Relaxed structures from a DFT study of these cases:
- a 2-atom Pd cluster on bare WC(0001), ending in W
- a single Pd adatom on bare WC(0001), ending in W
- a 3-atom Pd cluster on bare WC(0001), ending in W
- a 4-atom Pd cluster on bare WC(0001), ending in W
- a 5-atom Pd cluster on bare WC(0001), ending in W
- a 6-atom Pd cluster on bare WC(0001), ending in W

They can include metastable forms and reference structures, such as a clean host or a free molecule. Learned potentials proposed many of the starting structures, and made any amorphous part.

A slab (C36Pd4W48), relaxed in r2SCAN+rVV10 with the first 36 atoms held:
88
Lattice="10.0706 0 0 -5.0353 8.7213 0 0 0 27" pbc="T T F"
W 0 0 2
W 5.035 0 2
W 2.518 1.454 2
W 7.553 1.454 2
W 0 2.907 2
W 5.035 2.907 2
W -2.518 4.361 2
W 2.518 4.361 2
W 0 5.814 2
W 5.035 5.814 2
W -2.518 7.268 2
W 2.518 7.268 2
C 1.678 0 3.416
C 6.714 0 3.416
C -0.839 1.454 3.416
C 4.196 1.454 3.416
C 1.678 2.907 3.416
C 6.714 2.907 3.416
C -0.839 4.361 3.416
C 4.196 4.361 3.416
C -3.357 5.814 3.416
C 1.678 5.814 3.416
C -0.839 7.268 3.416
C 4.196 7.268 3.416
W 0 0 4.833
W 5.035 0 4.833
W 2.518 1.454 4.833
W 7.553 1.454 4.833
W 0 2.907 4.833
W 5.035 2.907 4.833
W -2.518 4.361 4.833
W 2.518 4.361 4.833
W 0 5.814 4.833
W 5.035 5.814 4.833
W -2.518 7.268 4.833
W 2.518 7.268 4.833
C 1.678 -0.001 6.25
C 1.677 2.906 6.25
C 4.196 4.359 6.248
C 1.677 5.815 6.249
C 4.197 7.269 6.248
C 6.713 0.002 6.252
C -0.841 1.456 6.258
C 4.196 1.453 6.25
C 6.716 2.908 6.258
C -0.84 4.36 6.259
C -3.355 5.813 6.251
C -0.838 7.268 6.256
W 0 0.001 7.663
W 2.518 1.452 7.663
W 7.554 1.455 7.678
W -0.001 2.907 7.677
W 5.034 2.907 7.663
W -2.517 4.36 7.681
W 2.519 4.36 7.657
W 0 5.815 7.672
W 5.035 5.814 7.658
W -2.518 7.268 7.667
W 2.517 7.268 7.662
W -0.001 8.72 7.669
C -0.834 1.448 9.125
C 4.189 1.454 9.086
C 1.69 2.903 9.084
C 6.705 2.907 9.127
C -0.837 4.364 9.128
C 4.189 4.362 9.079
C 1.691 5.817 9.081
C 6.706 5.818 9.083
C -0.838 7.272 9.122
C 4.195 7.261 9.082
C -3.357 8.719 9.084
C 1.676 8.714 9.086
W 2.53 4.363 10.437
W 5.025 5.816 10.436
W 2.532 7.26 10.445
W 5.041 0.03 10.475
W 7.522 1.394 10.494
W 2.522 1.457 10.451
W 0.07 2.912 10.493
W 4.986 2.91 10.459
W 7.5 4.407 10.504
W 0.055 5.812 10.479
W -2.564 7.279 10.469
W 5.054 8.683 10.459
Pd -0.874 7.229 12.435
Pd -0.832 1.493 12.451
Pd 6.711 2.874 12.46
Pd -0.895 4.364 12.496

A slab (C36Pd4W48), relaxed in r2SCAN+rVV10 with the first 36 atoms held:
88
Lattice="10.0706 0 0 -5.0353 8.7213 0 0 0 27" pbc="T T F"
W 0 0 2
W 5.035 0 2
W 2.518 1.454 2
W 7.553 1.454 2
W 0 2.907 2
W 5.035 2.907 2
W -2.518 4.361 2
W 2.518 4.361 2
W 0 5.814 2
W 5.035 5.814 2
W -2.518 7.268 2
W 2.518 7.268 2
C 1.678 0 3.416
C 6.714 0 3.416
C -0.839 1.454 3.416
C 4.196 1.454 3.416
C 1.678 2.907 3.416
C 6.714 2.907 3.416
C -0.839 4.361 3.416
C 4.196 4.361 3.416
C -3.357 5.814 3.416
C 1.678 5.814 3.416
C -0.839 7.268 3.416
C 4.196 7.268 3.416
W 0 0 4.833
W 5.035 0 4.833
W 2.518 1.454 4.833
W 7.553 1.454 4.833
W 0 2.907 4.833
W 5.035 2.907 4.833
W -2.518 4.361 4.833
W 2.518 4.361 4.833
W 0 5.814 4.833
W 5.035 5.814 4.833
W -2.518 7.268 4.833
W 2.518 7.268 4.833
C 1.677 -0.001 6.249
C 4.198 1.452 6.249
C 1.679 2.91 6.249
C 6.714 2.905 6.249
C -0.838 4.362 6.249
C 6.711 5.815 6.249
C -0.839 1.454 6.251
C 4.196 4.361 6.251
C 1.679 5.816 6.257
C -0.839 7.268 6.25
C 4.194 7.268 6.257
C 1.679 8.72 6.257
W -0.001 0.001 7.671
W 2.518 1.454 7.657
W 7.554 1.453 7.671
W 0 2.907 7.664
W 5.035 2.908 7.664
W -2.518 4.361 7.657
W 2.519 4.361 7.671
W 0 5.816 7.671
W 5.034 5.813 7.671
W -2.517 7.268 7.664
W 2.518 7.268 7.684
W -0.001 8.72 7.671
C 1.677 0.003 9.083
C 6.709 0.006 9.124
C -0.835 1.462 9.093
C 4.194 1.451 9.083
C 1.681 2.907 9.083
C 6.717 2.908 9.083
C -0.841 4.363 9.083
C 4.201 4.352 9.093
C 1.674 5.807 9.124
C 6.712 5.811 9.083
C -0.849 7.267 9.093
C 4.204 7.267 9.124
W 2.517 1.453 10.435
W 0.002 2.911 10.45
W 5.037 2.904 10.449
W -2.518 4.36 10.436
W -2.522 7.268 10.449
W 0.049 0.035 10.478
W 4.981 0.025 10.478
W 7.558 1.514 10.478
W 2.522 4.302 10.478
W -0.053 5.789 10.478
W 5.084 5.78 10.478
W 2.518 7.268 10.502
Pd 6.681 0.06 12.44
Pd 1.647 5.761 12.44
Pd 4.265 7.27 12.44
Pd 2.52 7.273 14.362

A slab (C36Pd4W48), relaxed in RPBE with the first 36 atoms held:
88
Lattice="10.0706 0 0 -5.0353 8.7213 0 0 0 27" pbc="T T F"
W 0 0 2
W 5.035 0 2
W 2.518 1.454 2
W 7.553 1.454 2
W 0 2.907 2
W 5.035 2.907 2
W -2.518 4.361 2
W 2.518 4.361 2
W 0 5.814 2
W 5.035 5.814 2
W -2.518 7.268 2
W 2.518 7.268 2
C 1.678 0 3.416
C 6.714 0 3.416
C -0.839 1.454 3.416
C 4.196 1.454 3.416
C 1.678 2.907 3.416
C 6.714 2.907 3.416
C -0.839 4.361 3.416
C 4.196 4.361 3.416
C -3.357 5.814 3.416
C 1.678 5.814 3.416
C -0.839 7.268 3.416
C 4.196 7.268 3.416
W 0 0 4.833
W 5.035 0 4.833
W 2.518 1.454 4.833
W 7.553 1.454 4.833
W 0 2.907 4.833
W 5.035 2.907 4.833
W -2.518 4.361 4.833
W 2.518 4.361 4.833
W 0 5.814 4.833
W 5.035 5.814 4.833
W -2.518 7.268 4.833
W 2.518 7.268 4.833
C 6.714 0.003 6.272
C -0.84 1.456 6.277
C 4.196 1.453 6.269
C 1.676 2.906 6.269
C 6.716 2.908 6.277
C -0.84 4.36 6.279
C 4.196 4.359 6.267
C -3.355 5.813 6.271
C 1.676 5.816 6.269
C -0.838 7.268 6.275
C 4.197 7.268 6.267
C -3.357 8.72 6.269
W 0 0 7.697
W 5.035 0 7.704
W 2.518 1.452 7.697
W 7.554 1.456 7.714
W -0.001 2.907 7.714
W 5.034 2.907 7.697
W -2.517 4.36 7.718
W 2.518 4.361 7.692
W 0 5.816 7.709
W 5.034 5.813 7.692
W -2.517 7.267 7.702
W 2.517 7.269 7.696
C 4.189 1.455 9.137
C 1.688 2.904 9.139
C 4.189 4.362 9.131
C 1.689 5.819 9.136
C 6.708 5.816 9.14
C 4.195 7.26 9.133
C -3.356 8.72 9.135
C 1.678 8.716 9.141
C -0.834 1.448 9.177
C 6.707 2.91 9.179
C -0.837 4.364 9.183
C -0.836 7.275 9.174
W 5.042 0.033 10.54
W 2.522 1.457 10.516
W 4.987 2.911 10.523
W 2.528 4.363 10.503
W 5.025 5.815 10.503
W -2.56 7.279 10.535
W 2.532 7.26 10.512
W 5.055 8.68 10.522
W 7.527 1.401 10.566
W 0.062 2.908 10.564
W 7.506 4.398 10.578
W 0.048 5.817 10.55
Pd -0.814 1.456 12.583
Pd 6.678 2.867 12.593
Pd -0.877 4.366 12.629
Pd -0.874 7.265 12.568

A slab (C36Pd4W48), relaxed in PBEsol with the first 36 atoms held:
88
Lattice="10.0706 0 0 -5.0353 8.7213 0 0 0 27" pbc="T T F"
W 0 0 2
W 5.035 0 2
W 2.518 1.454 2
W 7.553 1.454 2
W 0 2.907 2
W 5.035 2.907 2
W -2.518 4.361 2
W 2.518 4.361 2
W 0 5.814 2
W 5.035 5.814 2
W -2.518 7.268 2
W 2.518 7.268 2
C 1.678 0 3.416
C 6.714 0 3.416
C -0.839 1.454 3.416
C 4.196 1.454 3.416
C 1.678 2.907 3.416
C 6.714 2.907 3.416
C -0.839 4.361 3.416
C 4.196 4.361 3.416
C -3.357 5.814 3.416
C 1.678 5.814 3.416
C -0.839 7.268 3.416
C 4.196 7.268 3.416
W 0 0 4.833
W 5.035 0 4.833
W 2.518 1.454 4.833
W 7.553 1.454 4.833
W 0 2.907 4.833
W 5.035 2.907 4.833
W -2.518 4.361 4.833
W 2.518 4.361 4.833
W 0 5.814 4.833
W 5.035 5.814 4.833
W -2.518 7.268 4.833
W 2.518 7.268 4.833
C 1.678 -0.001 6.245
C 6.713 0.002 6.247
C 4.196 1.453 6.245
C 1.677 2.906 6.245
C 4.196 4.359 6.243
C -3.355 5.813 6.246
C 1.677 5.815 6.244
C 4.197 7.269 6.243
C -0.84 1.456 6.252
C 6.716 2.908 6.252
C -0.84 4.36 6.253
C -0.838 7.268 6.25
W 2.519 4.36 7.649
W 5.034 5.814 7.65
W 0 0.001 7.655
W 2.518 1.453 7.655
W 7.553 1.455 7.668
W -0.001 2.907 7.668
W 5.034 2.907 7.655
W -2.517 4.36 7.671
W 0 5.815 7.663
W -2.518 7.269 7.659
W 2.517 7.268 7.654
W 0 8.72 7.661
C 1.679 -0.001 9.073
C -0.834 1.45 9.11
C 4.19 1.453 9.075
C 1.69 2.904 9.073
C 6.707 2.908 9.111
C -0.837 4.364 9.111
C 4.191 4.362 9.069
C 1.69 5.818 9.07
C 6.707 5.819 9.072
C -0.837 7.273 9.108
C 4.195 7.262 9.071
C 1.677 8.714 9.075
W 2.522 1.457 10.433
W 4.989 2.909 10.442
W 2.531 4.362 10.418
W 5.025 5.817 10.418
W 2.533 7.259 10.427
W 5.053 8.685 10.442
W 5.039 0.028 10.458
W 7.523 1.395 10.474
W 0.068 2.914 10.473
W 7.501 4.404 10.483
W 0.053 5.81 10.46
W -2.564 7.28 10.451
Pd -0.837 1.507 12.42
Pd 6.727 2.874 12.428
Pd -0.874 7.213 12.403
Pd -0.901 4.362 12.464

A slab (C36Pd4W48), relaxed in RPBE with the first 36 atoms held:
88
Lattice="10.0706 0 0 -5.0353 8.7213 0 0 0 27" pbc="T T F"
W 0 0 2
W 5.035 0 2
W 2.518 1.454 2
W 7.553 1.454 2
W 0 2.907 2
W 5.035 2.907 2
W -2.518 4.361 2
W 2.518 4.361 2
W 0 5.814 2
W 5.035 5.814 2
W -2.518 7.268 2
W 2.518 7.268 2
C 1.678 0 3.416
C 6.714 0 3.416
C -0.839 1.454 3.416
C 4.196 1.454 3.416
C 1.678 2.907 3.416
C 6.714 2.907 3.416
C -0.839 4.361 3.416
C 4.196 4.361 3.416
C -3.357 5.814 3.416
C 1.678 5.814 3.416
C -0.839 7.268 3.416
C 4.196 7.268 3.416
W 0 0 4.833
W 5.035 0 4.833
W 2.518 1.454 4.833
W 7.553 1.454 4.833
W 0 2.907 4.833
W 5.035 2.907 4.833
W -2.518 4.361 4.833
W 2.518 4.361 4.833
W 0 5.814 4.833
W 5.035 5.814 4.833
W -2.518 7.268 4.833
W 2.518 7.268 4.833
C 1.677 0 6.268
C -0.839 1.454 6.269
C 4.197 1.452 6.268
C 1.679 2.909 6.268
C 6.714 2.906 6.268
C -0.838 4.362 6.268
C 4.196 4.36 6.269
C 1.68 5.817 6.277
C 6.712 5.815 6.268
C -0.84 7.268 6.269
C 4.193 7.268 6.277
C 1.68 8.719 6.277
W -0.001 0.002 7.706
W 2.518 1.454 7.692
W 7.555 1.453 7.706
W 0 2.908 7.699
W 5.036 2.907 7.699
W -2.518 4.361 7.692
W 2.519 4.361 7.706
W -0.001 5.816 7.706
W 5.034 5.813 7.706
W -2.518 7.268 7.699
W 2.518 7.268 7.723
W -0.001 8.72 7.706
C 1.677 0.002 9.136
C -0.834 1.462 9.145
C 4.195 1.451 9.136
C 1.681 2.908 9.136
C 6.716 2.907 9.136
C -0.84 4.363 9.136
C 4.201 4.352 9.145
C 6.712 5.812 9.136
C -0.849 7.268 9.145
C 6.709 0.007 9.178
C 1.674 5.807 9.178
C 4.204 7.268 9.178
W 0.045 0.032 10.544
W 4.986 0.023 10.544
W 2.517 1.454 10.503
W 7.558 1.508 10.544
W 0.002 2.911 10.517
W 5.037 2.904 10.517
W 2.522 4.306 10.544
W -2.518 4.361 10.503
W -0.05 5.791 10.544
W 5.08 5.783 10.544
W -2.522 7.268 10.517
W 2.518 7.268 10.581
Pd 6.675 0.069 12.574
Pd 1.64 5.748 12.574
Pd 4.275 7.269 12.574
Pd 2.519 7.269 14.581

A slab (C36Pd4W48), relaxed in PBEsol with the first 36 atoms held:
88
Lattice="10.0706 0 0 -5.0353 8.7213 0 0 0 27" pbc="T T F"
W 0 0 2
W 5.035 0 2
W 2.518 1.454 2
W 7.553 1.454 2
W 0 2.907 2
W 5.035 2.907 2
W -2.518 4.361 2
W 2.518 4.361 2
W 0 5.814 2
W 5.035 5.814 2
W -2.518 7.268 2
W 2.518 7.268 2
C 1.678 0 3.416
C 6.714 0 3.416
C -0.839 1.454 3.416
C 4.196 1.454 3.416
C 1.678 2.907 3.416
C 6.714 2.907 3.416
C -0.839 4.361 3.416
C 4.196 4.361 3.416
C -3.357 5.814 3.416
C 1.678 5.814 3.416
C -0.839 7.268 3.416
C 4.196 7.268 3.416
W 0 0 4.833
W 5.035 0 4.833
W 2.518 1.454 4.833
W 7.553 1.454 4.833
W 0 2.907 4.833
W 5.035 2.907 4.833
W -2.518 4.361 4.833
W 2.518 4.361 4.833
W 0 5.814 4.833
W 5.035 5.814 4.833
W -2.518 7.268 4.833
W 2.518 7.268 4.833
C 1.677 0 6.244
C -0.839 1.454 6.245
C 4.197 1.452 6.245
C 1.679 2.909 6.244
C 6.714 2.906 6.244
C -0.838 4.362 6.244
C 4.196 4.361 6.246
C 6.712 5.815 6.244
C -0.84 7.268 6.245
C 1.679 5.816 6.252
C 4.195 7.268 6.252
C 1.679 8.72 6.252
W 2.518 1.454 7.65
W -2.518 4.361 7.65
W 0 0.001 7.662
W 7.554 1.454 7.662
W 0 2.907 7.656
W 5.035 2.908 7.656
W 2.519 4.361 7.662
W -0.001 5.815 7.662
W 5.035 5.813 7.662
W -2.517 7.268 7.656
W 2.518 7.268 7.673
W -0.001 8.72 7.662
C 1.678 0.002 9.072
C 6.709 0.008 9.108
C -0.835 1.461 9.082
C 4.195 1.452 9.072
C 1.68 2.907 9.072
C 6.716 2.908 9.072
C -0.84 4.362 9.072
C 4.2 4.354 9.082
C 1.674 5.806 9.108
C 6.713 5.813 9.072
C -0.847 7.268 9.082
C 4.205 7.268 9.108
W 2.518 1.454 10.419
W 0.002 2.91 10.432
W 5.037 2.904 10.431
W -2.518 4.361 10.419
W -2.521 7.268 10.431
W 0.048 0.031 10.46
W 4.985 0.026 10.46
W 7.556 1.51 10.46
W 2.52 4.304 10.46
W -0.05 5.788 10.46
W 5.083 5.784 10.46
W 2.518 7.268 10.479
Pd 6.693 0.036 12.411
Pd 1.658 5.78 12.412
Pd 4.237 7.268 12.411
Pd 2.518 7.269 14.34

A slab (C36Pd5W48), relaxed in r2SCAN+rVV10 with the first 36 atoms held:
89
Lattice="10.0706 0 0 -5.0353 8.7213 0 0 0 27" pbc="T T F"
W 0 0 2
W 5.035 0 2
W 2.518 1.454 2
W 7.553 1.454 2
W 0 2.907 2
W 5.035 2.907 2
W -2.518 4.361 2
W 2.518 4.361 2
W 0 5.814 2
W 5.035 5.814 2
W -2.518 7.268 2
W 2.518 7.268 2
C 1.678 0 3.416
C 6.714 0 3.416
C -0.839 1.454 3.416
C 4.196 1.454 3.416
C 1.678 2.907 3.416
C 6.714 2.907 3.416
C -0.839 4.361 3.416
C 4.196 4.361 3.416
C -3.357 5.814 3.416
C 1.678 5.814 3.416
C -0.839 7.268 3.416
C 4.196 7.268 3.416
W 0 0 4.833
W 5.035 0 4.833
W 2.518 1.454 4.833
W 7.553 1.454 4.833
W 0 2.907 4.833
W 5.035 2.907 4.833
W -2.518 4.361 4.833
W 2.518 4.361 4.833
W 0 5.814 4.833
W 5.035 5.814 4.833
W -2.518 7.268 4.833
W 2.518 7.268 4.833
C 9.232 1.451 6.248
C 1.68 2.906 6.248
C 6.713 2.908 6.248
C -0.84 4.361 6.248
C 1.678 5.815 6.248
C 1.679 -0.001 6.258
C 4.196 1.453 6.256
C 4.198 4.361 6.25
C -3.357 5.816 6.257
C -0.841 7.269 6.257
C 4.197 7.268 6.256
C 1.677 8.72 6.25
W 5.035 0.001 7.674
W 10.07 -0.001 7.674
W 2.519 1.454 7.674
W 7.553 1.453 7.659
W -0.001 2.908 7.655
W 5.035 2.906 7.667
W -2.517 4.36 7.664
W 2.518 4.361 7.659
W 0 5.813 7.664
W 5.034 5.815 7.674
W -2.518 7.269 7.684
W 2.518 7.268 7.667
C 1.674 0.008 9.121
C 6.719 0.002 9.08
C 4.198 1.463 9.123
C 9.224 1.46 9.077
C 1.677 2.917 9.078
C 6.72 2.904 9.08
C -0.836 4.354 9.078
C 4.191 4.357 9.08
C 1.678 5.808 9.08
C 6.712 5.804 9.118
C -0.83 7.264 9.118
C 4.187 7.271 9.123
W 7.555 1.464 10.444
W -0.005 2.916 10.432
W 2.507 4.365 10.443
W 5.103 0.003 10.488
W -0.031 0.061 10.486
W 2.481 1.511 10.486
W 5.057 2.934 10.468
W 7.575 4.31 10.461
W 0.033 5.77 10.461
W 4.999 5.758 10.488
W -2.505 7.246 10.498
W 2.484 7.262 10.469
Pd 4.159 1.429 12.453
Pd 6.709 5.785 12.474
Pd -0.813 7.258 12.474
Pd 4.236 7.288 12.453
Pd -3.334 8.681 12.515

A slab (C36Pd5W48), relaxed in r2SCAN+rVV10 with the first 36 atoms held:
89
Lattice="10.0706 0 0 -5.0353 8.7213 0 0 0 27" pbc="T T F"
W 0 0 2
W 5.035 0 2
W 2.518 1.454 2
W 7.553 1.454 2
W 0 2.907 2
W 5.035 2.907 2
W -2.518 4.361 2
W 2.518 4.361 2
W 0 5.814 2
W 5.035 5.814 2
W -2.518 7.268 2
W 2.518 7.268 2
C 1.678 0 3.416
C 6.714 0 3.416
C -0.839 1.454 3.416
C 4.196 1.454 3.416
C 1.678 2.907 3.416
C 6.714 2.907 3.416
C -0.839 4.361 3.416
C 4.196 4.361 3.416
C -3.357 5.814 3.416
C 1.678 5.814 3.416
C -0.839 7.268 3.416
C 4.196 7.268 3.416
W 0 0 4.833
W 5.035 0 4.833
W 2.518 1.454 4.833
W 7.553 1.454 4.833
W 0 2.907 4.833
W 5.035 2.907 4.833
W -2.518 4.361 4.833
W 2.518 4.361 4.833
W 0 5.814 4.833
W 5.035 5.814 4.833
W -2.518 7.268 4.833
W 2.518 7.268 4.833
C 1.678 -0.001 6.248
C 1.678 2.908 6.249
C 4.196 4.36 6.248
C -3.357 5.814 6.249
C 6.713 -0.001 6.258
C -0.84 1.455 6.256
C 4.197 1.452 6.25
C 6.716 2.907 6.256
C -0.839 4.361 6.253
C 1.677 5.817 6.257
C -0.836 7.268 6.257
C 4.195 7.268 6.25
W 0.001 -0.001 7.663
W 2.517 1.454 7.66
W 7.553 1.455 7.674
W -0.001 2.907 7.67
W 5.034 2.908 7.663
W -2.517 4.36 7.67
W 2.518 4.361 7.66
W 0.001 5.816 7.676
W 5.036 5.813 7.66
W -2.517 7.269 7.66
W 2.517 7.268 7.678
W 0 8.72 7.678
C -0.828 1.456 9.116
C 4.184 1.458 9.082
C 1.68 2.902 9.08
C 6.71 2.918 9.116
C -0.842 4.355 9.09
C 4.196 4.358 9.076
C 1.684 5.812 9.121
C 6.708 5.813 9.08
C -0.844 7.272 9.121
C 4.205 7.26 9.082
C -3.359 8.72 9.076
C 1.677 8.719 9.121
W 2.514 1.455 10.443
W 5.038 5.812 10.443
W 4.99 0.049 10.497
W 7.552 1.452 10.476
W 0.044 2.928 10.476
W 4.985 2.923 10.46
W 2.54 4.322 10.451
W -2.522 4.409 10.476
W -0.031 5.761 10.49
W -2.562 7.268 10.451
W 2.583 7.253 10.497
W -4.996 8.686 10.46
Pd 9.225 1.422 12.447
Pd 6.69 2.886 12.447
Pd 1.666 5.836 12.454
Pd -0.814 7.268 12.454
Pd 1.668 8.704 12.525

A slab (C36Pd5W48), relaxed in r2SCAN+rVV10 with the first 36 atoms held:
89
Lattice="10.0706 0 0 -5.0353 8.7213 0 0 0 27" pbc="T T F"
W 0 0 2
W 5.035 0 2
W 2.518 1.454 2
W 7.553 1.454 2
W 0 2.907 2
W 5.035 2.907 2
W -2.518 4.361 2
W 2.518 4.361 2
W 0 5.814 2
W 5.035 5.814 2
W -2.518 7.268 2
W 2.518 7.268 2
C 1.678 0 3.416
C 6.714 0 3.416
C -0.839 1.454 3.416
C 4.196 1.454 3.416
C 1.678 2.907 3.416
C 6.714 2.907 3.416
C -0.839 4.361 3.416
C 4.196 4.361 3.416
C -3.357 5.814 3.416
C 1.678 5.814 3.416
C -0.839 7.268 3.416
C 4.196 7.268 3.416
W 0 0 4.833
W 5.035 0 4.833
W 2.518 1.454 4.833
W 7.553 1.454 4.833
W 0 2.907 4.833
W 5.035 2.907 4.833
W -2.518 4.361 4.833
W 2.518 4.361 4.833
W 0 5.814 4.833
W 5.035 5.814 4.833
W -2.518 7.268 4.833
W 2.518 7.268 4.833
C 1.678 0.002 6.25
C 1.678 2.906 6.25
C -0.839 4.36 6.249
C 4.197 4.359 6.249
C -3.356 5.813 6.247
C 1.679 5.816 6.247
C -0.838 7.269 6.248
C 4.196 7.269 6.249
C 6.714 0.002 6.256
C 4.195 1.454 6.256
C 9.23 1.454 6.256
C 6.713 2.905 6.256
W 0 0 7.67
W 5.035 0.001 7.675
W 2.518 1.454 7.672
W 7.551 1.454 7.684
W 0 2.907 7.67
W 5.034 2.906 7.675
W -2.516 4.36 7.666
W 2.518 4.361 7.659
W 0 5.812 7.66
W 5.035 5.817 7.66
W -2.518 7.268 7.659
W 2.519 7.268 7.666
C -0.832 1.453 9.123
C 4.186 1.453 9.127
C 1.676 2.911 9.085
C 6.713 2.917 9.116
C -0.834 4.365 9.085
C 4.192 4.367 9.077
C -3.353 5.819 9.079
C 1.682 5.809 9.079
C -0.843 7.261 9.076
C 4.202 7.263 9.085
C -3.359 8.717 9.085
C 1.678 8.711 9.116
W 2.512 4.367 10.442
W 0.002 5.81 10.442
W 5.037 5.819 10.442
W -2.523 7.261 10.441
W 2.482 1.453 10.478
W 7.57 1.454 10.502
W 0.042 2.939 10.478
W 5.004 2.977 10.489
W -2.507 4.419 10.464
W 2.528 7.211 10.464
W -4.994 8.69 10.478
W -0.031 8.652 10.489
Pd -0.821 1.456 12.462
Pd 4.271 1.454 12.467
Pd 6.717 2.977 12.451
Pd 1.683 8.657 12.451
Pd 7.436 1.457 14.411

A slab (C36Pd5W48), relaxed in RPBE with the first 36 atoms held:
89
Lattice="10.0706 0 0 -5.0353 8.7213 0 0 0 27" pbc="T T F"
W 0 0 2
W 5.035 0 2
W 2.518 1.454 2
W 7.553 1.454 2
W 0 2.907 2
W 5.035 2.907 2
W -2.518 4.361 2
W 2.518 4.361 2
W 0 5.814 2
W 5.035 5.814 2
W -2.518 7.268 2
W 2.518 7.268 2
C 1.678 0 3.416
C 6.714 0 3.416
C -0.839 1.454 3.416
C 4.196 1.454 3.416
C 1.678 2.907 3.416
C 6.714 2.907 3.416
C -0.839 4.361 3.416
C 4.196 4.361 3.416
C -3.357 5.814 3.416
C 1.678 5.814 3.416
C -0.839 7.268 3.416
C 4.196 7.268 3.416
W 0 0 4.833
W 5.035 0 4.833
W 2.518 1.454 4.833
W 7.553 1.454 4.833
W 0 2.907 4.833
W 5.035 2.907 4.833
W -2.518 4.361 4.833
W 2.518 4.361 4.833
W 0 5.814 4.833
W 5.035 5.814 4.833
W -2.518 7.268 4.833
W 2.518 7.268 4.833
C 6.712 -0.001 6.269
C -0.839 1.451 6.267
C 4.196 1.453 6.275
C 1.681 2.905 6.267
C 6.713 2.908 6.267
C -0.839 4.361 6.266
C 4.198 4.362 6.269
C -3.357 5.817 6.276
C 1.678 5.815 6.266
C -0.842 7.269 6.276
C 4.197 7.268 6.275
C -3.356 8.72 6.277
W 5.034 0.001 7.71
W 2.519 1.453 7.71
W 7.553 1.453 7.693
W 0 2.907 7.69
W 5.035 2.907 7.7
W -2.517 4.361 7.698
W 2.518 4.36 7.693
W 0 5.814 7.698
W 5.035 5.816 7.71
W -2.518 7.269 7.723
W 2.518 7.268 7.7
W -5.035 8.72 7.71
C 6.715 0.003 9.133
C 9.226 1.455 9.131
C 1.68 2.913 9.131
C 6.72 2.905 9.129
C -0.835 4.354 9.128
C 4.193 4.361 9.133
C 1.677 5.808 9.129
C 1.676 0.005 9.179
C 4.198 1.463 9.174
C 6.713 5.808 9.174
C -0.834 7.265 9.174
C 4.187 7.27 9.174
W 7.555 1.464 10.506
W -0.003 2.913 10.496
W 5.059 2.938 10.53
W 7.575 4.312 10.525
W 2.508 4.364 10.506
W 0.031 5.771 10.525
W 2.479 7.262 10.53
W 5.096 0.006 10.559
W 10.039 0.052 10.557
W 2.489 1.507 10.557
W 5 5.764 10.559
W -2.505 7.247 10.584
Pd 4.191 1.479 12.587
Pd 6.706 5.74 12.606
Pd -0.771 7.237 12.607
Pd 4.176 7.285 12.587
Pd -3.348 8.707 12.646

A slab (C36Pd5W48), relaxed in PBEsol with the first 36 atoms held:
89
Lattice="10.0706 0 0 -5.0353 8.7213 0 0 0 27" pbc="T T F"
W 0 0 2
W 5.035 0 2
W 2.518 1.454 2
W 7.553 1.454 2
W 0 2.907 2
W 5.035 2.907 2
W -2.518 4.361 2
W 2.518 4.361 2
W 0 5.814 2
W 5.035 5.814 2
W -2.518 7.268 2
W 2.518 7.268 2
C 1.678 0 3.416
C 6.714 0 3.416
C -0.839 1.454 3.416
C 4.196 1.454 3.416
C 1.678 2.907 3.416
C 6.714 2.907 3.416
C -0.839 4.361 3.416
C 4.196 4.361 3.416
C -3.357 5.814 3.416
C 1.678 5.814 3.416
C -0.839 7.268 3.416
C 4.196 7.268 3.416
W 0 0 4.833
W 5.035 0 4.833
W 2.518 1.454 4.833
W 7.553 1.454 4.833
W 0 2.907 4.833
W 5.035 2.907 4.833
W -2.518 4.361 4.833
W 2.518 4.361 4.833
W 0 5.814 4.833
W 5.035 5.814 4.833
W -2.518 7.268 4.833
W 2.518 7.268 4.833
C -0.839 1.452 6.242
C 1.68 2.906 6.242
C 6.713 2.908 6.243
C -0.84 4.361 6.242
C 4.198 4.361 6.245
C 1.678 5.815 6.243
C 1.677 8.72 6.245
C 1.679 -0.001 6.251
C 4.196 1.453 6.25
C -3.357 5.816 6.251
C -0.84 7.269 6.251
C 4.196 7.268 6.25
W -0.001 2.909 7.647
W 5.036 0.001 7.665
W 10.069 0 7.664
W 2.519 1.454 7.664
W 7.553 1.454 7.651
W 5.035 2.906 7.658
W -2.517 4.359 7.655
W 2.517 4.361 7.651
W 0.001 5.813 7.655
W 5.034 5.814 7.665
W -2.518 7.269 7.673
W 2.519 7.268 7.658
C 1.674 0.008 9.102
C 6.721 0.003 9.069
C 4.198 1.461 9.108
C 9.223 1.46 9.065
C 1.677 2.917 9.065
C 6.719 2.904 9.069
C -0.836 4.356 9.067
C 4.191 4.356 9.069
C 1.679 5.808 9.068
C 6.712 5.803 9.102
C -0.829 7.264 9.102
C 4.189 7.27 9.108
W 7.555 1.465 10.425
W -0.005 2.916 10.414
W 7.573 4.312 10.444
W 2.507 4.364 10.425
W 0.033 5.772 10.444
W 5.102 0.001 10.469
W -0.029 0.061 10.465
W 2.479 1.509 10.465
W 5.056 2.931 10.451
W 5.001 5.757 10.469
W -2.505 7.246 10.475
W 2.487 7.262 10.451
Pd 4.148 1.413 12.421
Pd 6.709 5.803 12.444
Pd -0.827 7.266 12.443
Pd 4.255 7.289 12.421
Pd -3.33 8.675 12.482
